Relaxed structures from a DFT study of interstitial H in amorphous In-Ga-Zn oxide (In:Ga:Zn = 2:3:1)

They can include metastable forms and reference structures, such as a clean host or a free molecule. Learned potentials proposed many of the starting structures, and made any amorphous part.

A periodic cell (Ga36HIn24O102Zn12, charge -1), relaxed in HSE06:
175
Lattice="12.9229 0 0 0 12.9229 0 0 0 12.9229" pbc="T T T"
Zn 12.53 3.606 0.091
O 7.359 8.391 0.097
O 3.655 2.252 0.222
O 1.064 4.856 0.34
Ga 2.674 3.917 0.424
Zn 5.789 4.467 0.529
O 1.662 7.861 0.563
Zn 1.458 11.497 0.721
O 8.698 2.667 0.763
Ga 9.428 4.338 0.799
O 8.061 5.592 0.835
Zn 10.407 11.652 0.924
O 6.384 1.109 0.989
Ga 12.145 8.933 1.011
O 3.624 12.432 1.046
Ga 2.886 9.097 1.137
O 5.737 10.949 1.088
O 11.735 2.221 1.25
O 4.502 8.372 1.234
O 10.454 9.709 1.231
Ga 7.066 12.285 1.282
O 3.877 4.902 1.536
Ga 2.926 1.171 1.639
O 1.286 0.244 1.67
Zn 4.669 6.593 1.685
O 8.842 12.779 1.655
In 0.942 6.298 1.772
In 6.397 9.085 1.81
Ga 7.313 2.388 1.917
O 12.06 7.335 1.925
O 0.145 10.313 1.864
Ga 12.62 0.891 2.104
O 2.134 2.95 2.065
O 6.206 3.787 2.234
O 8.09 10.006 2.638
O 2.83 10.189 2.634
O 11.367 12.494 2.623
O 9.809 4.474 2.654
Zn 7.816 6.055 2.735
O 12.665 4.664 2.839
O 6.277 7.209 2.799
Ga 9.639 9.121 2.83
In 4.467 11.506 2.803
Zn 11.279 3.125 2.883
O 4.117 1.415 3.111
In 4.158 3.509 3.164
O 6.371 12.424 3.197
In 11.071 6.122 3.314
O 2.124 7.052 3.339
O 9.349 7.329 3.35
Ga 12.241 10.954 3.414
In 9.488 0.373 3.547
Ga 1.048 3.538 3.524
O 0.178 1.896 3.622
O 7.856 1.916 3.64
O 5.643 9.872 3.869
Zn 2.246 8.983 3.976
O 10.83 9.906 4.063
Zn 7.301 10.91 4.182
O 10.498 2.024 4.408
O 2.502 4.28 4.368
In 5.887 1.11 4.465
O 4.688 5.914 4.506
O 7.518 5.24 4.614
In 5.429 7.957 4.623
In 8.879 3.468 4.693
Ga 2.874 6.099 4.719
O 5.411 3.1 4.848
O 12.811 12.072 4.829
O 0.562 9.385 4.863
O 12.218 6.365 4.974
O 8.727 12.015 4.952
O 10.059 5.106 5.331
Ga 5.874 4.754 5.372
O 3.523 8.353 5.36
In 12.538 1.354 5.489
O 0.067 3.575 5.647
In 8.639 6.698 5.679
O 8.65 8.754 5.709
In 3.526 12.665 5.681
Ga 0.794 10.904 5.903
In 0.372 7.611 6.102
In 10.44 9.691 6.135
O 1.739 0.928 6.168
H 2.276 1.773 6.161
Ga 11.759 4.927 6.155
O 2.579 10.857 6.184
O 6.745 0.582 6.362
O 2.087 6.2 6.381
O 6.474 7.614 6.41
O 8.136 3.249 6.665
Ga 8.34 12.27 6.753
O 3.207 2.859 6.927
In 1.649 4.18 6.914
Ga 3.273 9.252 6.967
O 6.983 10.858 6.998
O 5.544 5.031 7.13
O 11.859 8.643 7.183
Ga 7.472 9.044 7.289
O 9.883 11.291 7.291
O 11.844 1.148 7.396
O 10.923 3.832 7.524
O 12.738 5.841 7.508
O 12.892 11.08 7.537
Ga 7.26 1.865 7.588
O 1.612 8.557 7.61
O 8.694 6.038 7.699
Ga 9.168 4.263 7.827
Ga 5.485 11.655 7.83
O 4.046 12.88 7.757
O 8.704 0.762 8.03
Ga 5.639 6.643 7.974
O 3.982 7.537 8.136
O 4.549 10.06 8.062
Zn 2.186 1.267 8.251
O 9.01 8.993 8.322
In 4.395 3.658 8.412
Ga 2.285 6.812 8.422
Ga 12.24 12.572 8.366
O 0.901 2.8 8.47
Ga 12.003 2.765 8.571
Ga 0.041 9.472 8.554
O 6.255 2.72 8.834
O 2.542 4.973 8.801
O 6.603 7.953 8.95
Ga 9.828 10.622 9.079
O 6.136 12.678 9.202
Ga 12.375 6.056 9.29
O 0.823 0.088 9.386
In 8.788 7.242 9.47
O 10.854 12.312 9.545
Ga 9.694 0.837 9.601
O 3.463 2.053 9.644
O 8.968 3.772 9.585
O 11.413 9.729 9.636
Ga 4.428 0.455 9.745
O 5.288 5.325 9.671
O 0.921 7.109 9.755
In 4.819 8.869 9.779
O 1.293 9.897 9.925
O 11.116 1.991 10.039
O 12.37 4.36 9.972
O 10.882 6.846 9.96
O 8.322 11.145 10.009
In 1.617 3.63 10.332
In 7.02 4.091 10.287
Ga 1.611 11.639 10.439
O 3.395 11.994 10.482
Zn 10.544 3.994 10.721
Ga 7.24 12.586 10.737
O 3.517 7.588 10.841
O 8.434 1.082 10.898
O 7.893 5.958 10.873
Ga 11.055 8.453 10.918
Ga 4.255 5.903 11.138
O 9.255 8.557 11.139
O 5.682 10.12 11.119
In 12.439 0.743 11.435
In 1.554 8.402 11.422
O 5.431 0.342 11.456
O 3.102 4.538 11.572
In 7.752 9.892 11.643
O 0.645 2.455 11.751
O 0.673 12.05 11.938
O 6.143 3.302 11.967
O 12.39 8.597 12.133
In 4.43 11.391 12.28
Ga 7.344 6.693 12.436
O 7.669 11.82 12.441
O 10.836 0.035 12.513
Ga 5.314 1.779 12.547
O 10.774 4.436 12.543
O 5.521 6.148 12.524
O 2.649 10.152 12.555
Zn 9.24 1.048 12.753
